Relaxed point defects in Ba2MgWO6 (Fm-3m)

Each is one defect in a periodic cell, named by the atoms that it adds and removes. Nearby atoms may have rearranged, and its site needn't be the most stable one. Unless it was free, the lattice is the bulk crystal's, which may come from another functional.

One interstitial Cl atom (Ba12ClMg6O36W6, charge -1), loosely relaxed in r2SCAN:
61
Lattice="8.1127 4.0564 -4.0564 4.0564 -8.1127 -4.0564 -4.0564 -4.0564 -8.1127" pbc="T T T"
Ba 6.172 -6.134 -14.164
O 2.135 -8.159 -12.214
W 4.089 -8.194 -12.193
O 5.973 -8.069 -12.198
O 8.161 -6.038 -12.166
O 4.12 -1.994 -12.204
W 4.143 -0.071 -12.15
O 4.065 -6.221 -12.134
Mg 4.098 -4.122 -12.144
O 6.222 -4.147 -12.141
Ba 1.963 -2.066 -10.351
Ba 6.095 -6.251 -10.268
O -0.001 -4.067 -10.262
O 8.268 -4.084 -10.251
O 4.068 -8.186 -10.239
Ba 6.223 -2.089 -10.242
O 4.115 -0.123 -10.228
Ba 2.059 -10.204 -10.101
O 0.053 -8.189 -10.057
Ba 2.101 -6.145 -10.133
O 4.002 -3.986 -10.028
O -0.005 -6.259 -8.172
O 8.251 -6.257 -8.23
Mg 8.436 -4.036 -8.163
W 0.067 -8.177 -8.117
O 1.995 -8.181 -8.137
Mg 4.083 -8.053 -8.101
O 4.03 -5.984 -8.104
O 1.989 -4.455 -8.132
Cl 6.23 -4.38 -8.139
O -2.047 -4.123 -8.095
Mg 0.043 -4.101 -8.118
O 10.346 -4.085 -8.118
W 3.8 -3.848 -8.112
O 2.763 -2.277 -8.101
O 4.95 -2.232 -8.124
O -0.032 -1.981 -8.115
O 8.207 -1.988 -8.096
Mg 4.022 -0.414 -8.112
W 8.141 -0.076 -8.082
O 6.26 0.011 -8.08
O 4.006 -4.008 -6.2
Ba 2.122 -6.102 -6.117
O 8.181 -0.081 -6.142
Ba 6.138 1.94 -6.139
O 4.127 -8.161 -5.976
Ba 6.083 -6.219 -5.996
O 0.037 -4.093 -5.961
O 8.196 -4.091 -6.009
Ba 6.167 -2.076 -5.972
O 4.051 -0.138 -6.015
Ba 1.949 -2.055 -5.855
Mg 4.1 -4.092 -4.056
W 4.084 -0.051 -4.082
O 6.029 -0.079 -4.077
O 2.149 0.007 -4.054
O 4.139 -6.241 -4.038
O 1.992 -4.104 -4.015
O 0.044 -2.167 -3.983
O 4.076 -1.982 -4.012
Ba 2.079 -2.107 -2.029

One interstitial Cl atom (Ba12ClMg6O36W6, charge +1), loosely relaxed in r2SCAN:
61
Lattice="8.1127 4.0564 -4.0564 4.0564 -8.1127 -4.0564 -4.0564 -4.0564 -8.1127" pbc="T T T"
Ba 6.058 -6.049 -14.173
O 5.975 -8.068 -12.168
W 4.043 -8.039 -12.168
O 4.037 -6.136 -12.169
Mg 4.021 -4.027 -12.18
O 6.143 -4.017 -12.165
O 3.822 -1.958 -12.166
O 2.137 -8.169 -12.15
O 8.064 -5.993 -12.131
W 8.054 -4.05 -12.119
O 0.109 -4.163 -10.251
O 3.953 -0.002 -10.254
O 4.048 -8.071 -10.222
Ba 2.055 -6.134 -10.175
Ba 6.08 -6.112 -10.152
O 8.064 -4.067 -10.214
O 4.069 -4.032 -10.074
Ba 1.954 -2.044 -10.126
Ba 6.073 -2.014 -10.109
O -0.012 -8.123 -10.016
Ba 1.948 -9.989 -9.849
O 4.074 -5.975 -8.156
O -2.376 -4.531 -8.151
W 4.098 -4.015 -8.164
O 6.019 -4.022 -8.165
O 6.182 0.013 -8.157
Mg 4.05 -8.109 -8.09
O 0.016 -6.212 -8.097
O 8.109 -6.21 -8.109
Mg 0.4 -4.355 -8.114
O 2.214 -4.058 -8.133
W 11.904 -4.094 -8.113
Mg 8.057 -4.035 -8.122
O 10.058 -4.033 -8.114
Cl -1.357 -3.15 -8.106
O 4.065 -2.102 -8.14
O 0.166 -1.873 -8.072
O 8.083 -1.942 -8.088
Mg 4.018 -0.006 -8.126
O 1.904 -8.094 -8.045
Ba 6.028 -5.971 -6.366
O 4.101 -4.06 -6.214
O 8.115 -0.002 -6.191
Ba 2.057 -6.09 -6.078
Ba 2.041 -2.025 -6.069
Ba 6.065 -1.999 -6.102
Ba 6.043 1.964 -6.094
O 3.938 -8.118 -5.982
O 0.125 -4.137 -5.983
O 8.076 -4.027 -5.981
O 4.037 -0.023 -5.998
O 4.045 -6.257 -4.069
W 0.02 -4.08 -4.076
Mg 4.075 -4.095 -4.063
O 0.016 -2.133 -4.082
O 4.055 -1.977 -4.081
W 4.067 -0.044 -4.052
O 5.986 -0.046 -4.099
O 1.959 -4.099 -4.031
O 2.122 -0.024 -4.024
Ba 2.009 -2.072 -2.099

One interstitial Cl atom (Ba12ClMg6O36W6, charge +3), loosely relaxed in r2SCAN:
61
Lattice="8.1127 4.0564 -4.0564 4.0564 -8.1127 -4.0564 -4.0564 -4.0564 -8.1127" pbc="T T T"
Ba 6.147 -6.042 -14.188
Cl 1.976 -10.132 -12.192
O 2.039 -8.265 -12.201
O 5.972 -8.181 -12.198
W 4.142 -8.058 -12.195
O 3.987 -6.222 -12.196
Mg 4.043 -4.08 -12.188
O 6.141 -4.051 -12.15
O 4.086 -1.931 -12.179
O 8.041 -5.985 -12.095
W 8.053 -4 -12.133
O 4.016 -8.164 -10.303
O -0.013 -4.076 -10.318
O 4.063 0.022 -10.285
Ba 6.092 -6.056 -10.19
O 8.101 -4.016 -10.22
Ba 1.943 -2.099 -10.178
Ba 2.001 -6.111 -10.134
O 3.996 -4.035 -10.116
Ba 6.101 -2.006 -10.106
O -0.008 -8.103 -10.005
Ba 2.019 -10.158 -9.561
O 8.176 -6.194 -8.229
O 3.993 -5.978 -8.222
O 2.063 -4.032 -8.168
W 3.987 -4.011 -8.196
O 5.954 -3.996 -8.225
Mg 8.112 -4.017 -8.164
O 3.992 -2.105 -8.19
Mg 4.05 -8.118 -8.133
O -0.061 -6.145 -8.106
Mg 0.019 -4.101 -8.121
O 10.248 -3.983 -8.123
O -2.088 -3.929 -8.119
O -0.133 -1.997 -8.144
O 8.161 -1.966 -8.077
Mg 4.044 -0.051 -8.1
W 8.164 -0.064 -8.066
O 1.907 -8.065 -8.043
O 6.199 -0.074 -8.036
Ba 6.096 -6.087 -6.709
O 4.034 -4.061 -6.268
Ba 6.059 -2.07 -6.154
Ba 2.034 -6.05 -6.143
Ba 2.002 -2.073 -6.071
O 8.158 -0.04 -6.147
Ba 6.052 1.98 -6.078
O 4.073 -8.076 -5.955
O 8.09 -4.09 -5.985
O 4.054 -0.053 -6.047
O 0.002 -4.059 -5.938
O 2.133 -0.056 -4.168
O 4.2 -6.101 -4.066
Mg 4.002 -3.999 -4.09
O 4.096 -1.977 -4.103
W 4.097 -0.068 -4.134
O 6.008 -0.024 -4.116
W 8.021 3.948 -4.069
O 1.976 -4.102 -4.038
O 0.05 -2.149 -3.978
Ba 2.043 -2.01 -2.079

One interstitial Cl atom (Ba12ClMg6O36W6, atomic moments summing to 0.9 μB), loosely relaxed in r2SCAN:
61
Lattice="8.1127 4.0564 -4.0564 4.0564 -8.1127 -4.0564 -4.0564 -4.0564 -8.1127" pbc="T T T"
Ba 6.182 -6.101 -14.158
O 2.147 -8.106 -12.279
W 4.111 -8.185 -12.222
O 6.035 -8.196 -12.172
O 4.111 -6.221 -12.194
O 8.177 -6.064 -12.16
Mg 4.126 -4.116 -12.165
O 4.179 -1.972 -12.17
O 6.214 -4.184 -12.12
W 8.169 -4.101 -12.149
O 4.09 -8.149 -10.258
Ba 2.079 -6.245 -10.306
Ba 2.13 -1.968 -10.306
Ba 6.102 -6.197 -10.22
O 0.1 -4.069 -10.226
O 8.246 -4.119 -10.224
Ba 6.154 -2.007 -10.179
O 4.166 -0.027 -10.246
Ba 2.091 -10.154 -10.114
O 0.052 -8.181 -10.048
O 3.963 -4.083 -10.007
O 1.986 -8.14 -8.12
Mg 4.094 -8.073 -8.106
O -0.109 -6.285 -8.121
O 8.263 -6.19 -8.123
O 4.193 -6.01 -8.104
O 2.025 -5.011 -8.137
W -3.908 -4.09 -8.116
O -2.007 -4.091 -8.115
Mg 0.114 -4.076 -8.109
W 3.703 -4.081 -8.115
Cl 6.197 -4.107 -8.125
Mg 8.459 -4.083 -8.119
O 10.387 -4.087 -8.121
O 2.09 -3.069 -8.087
O 4.258 -2.154 -8.125
O 8.242 -1.964 -8.095
O -0.117 -1.935 -8.119
Mg 4.117 -0.084 -8.107
O 6.265 -0.033 -8.114
O 3.959 -4.084 -6.222
O 8.186 -0.034 -6.172
Ba 6.18 1.973 -6.124
O 4.157 -8.151 -5.989
Ba 6.132 -6.172 -6.046
O 0.093 -4.082 -5.982
O 8.252 -4.082 -6.023
Ba 6.114 -1.985 -6.047
O 4.113 -0.009 -5.976
Ba 2.096 -6.199 -5.949
Ba 2.072 -1.933 -5.888
O 4.164 -6.213 -4.071
W 0.079 -4.096 -4.053
Mg 4.109 -4.093 -4.079
O 6.073 -0.033 -4.075
O 2.014 -4.069 -4.025
O 0.063 -2.142 -4.041
O 4.11 -1.944 -4.047
O 2.205 0.034 -4.017
W 4.141 0.013 -4.03
Ba 2.103 -2.082 -2.03

One interstitial Cl atom (Ba12ClMg6O36W6, charge +2, atomic moments summing to 0.9 μB), loosely relaxed in r2SCAN:
61
Lattice="8.1127 4.0564 -4.0564 4.0564 -8.1127 -4.0564 -4.0564 -4.0564 -8.1127" pbc="T T T"
Ba 6.069 -6.04 -14.196
O 2.158 -8.163 -12.161
O 5.964 -8.03 -12.18
W 4.048 -7.934 -12.17
O 4.018 -6.081 -12.179
O 6.134 -4.064 -12.153
Mg 4.022 -4.011 -12.167
O 3.934 -1.937 -12.167
O 8.053 -6.03 -12.108
W 8.037 -4.099 -12.107
O 4.047 -8.074 -10.245
Ba 2.039 -6.152 -10.167
O 0.083 -4.193 -10.24
O 8.069 -4.09 -10.203
Ba 1.975 -2.051 -10.155
O 3.983 -0.004 -10.249
Ba 6.08 -6.104 -10.119
O 4.047 -4.033 -10.073
Ba 6.054 -2.028 -10.133
O -0.029 -8.154 -10.013
Ba 1.872 -10.026 -9.835
O 4.046 -5.988 -8.164
Mg 0.369 -4.468 -8.171
W 4.067 -4.022 -8.168
O 5.996 -4.029 -8.156
Mg 4.037 -8.127 -8.112
O -0.023 -6.271 -8.095
O 8.092 -6.219 -8.089
O -2.268 -4.316 -8.135
O 2.179 -4.075 -8.127
Mg 8.062 -4.05 -8.116
W 11.963 -4.073 -8.099
O 10.11 -4.044 -8.118
Cl -1.128 -2.944 -8.097
O 4.034 -2.109 -8.139
O 8.093 -1.948 -8.098
O 0.239 -1.819 -8.098
Mg 4 -0.021 -8.103
O 6.172 -0.006 -8.144
W 8.11 -0.018 -8.108
O 1.895 -8.127 -8.047
Ba 5.965 -6.001 -6.379
O 4.077 -4.065 -6.217
O 8.108 0 -6.194
Ba 2.053 -6.11 -6.081
Ba 2.045 -2.036 -6.062
Ba 6.03 -2 -6.114
Ba 6.04 1.967 -6.063
O 3.987 -8.132 -5.983
O 0.062 -4.175 -6.005
O 8.081 -4.015 -5.981
O 4.028 -0.033 -5.987
O 4.07 -6.24 -4.075
O 1.932 -4.089 -4.061
Mg 4.074 -4.095 -4.07
O -0.009 -2.148 -4.111
O 4.061 -1.988 -4.077
O 5.982 -0.024 -4.086
W 4.062 -0.053 -4.049
O 2.117 -0.045 -4.027
Ba 2.004 -2.065 -2.06
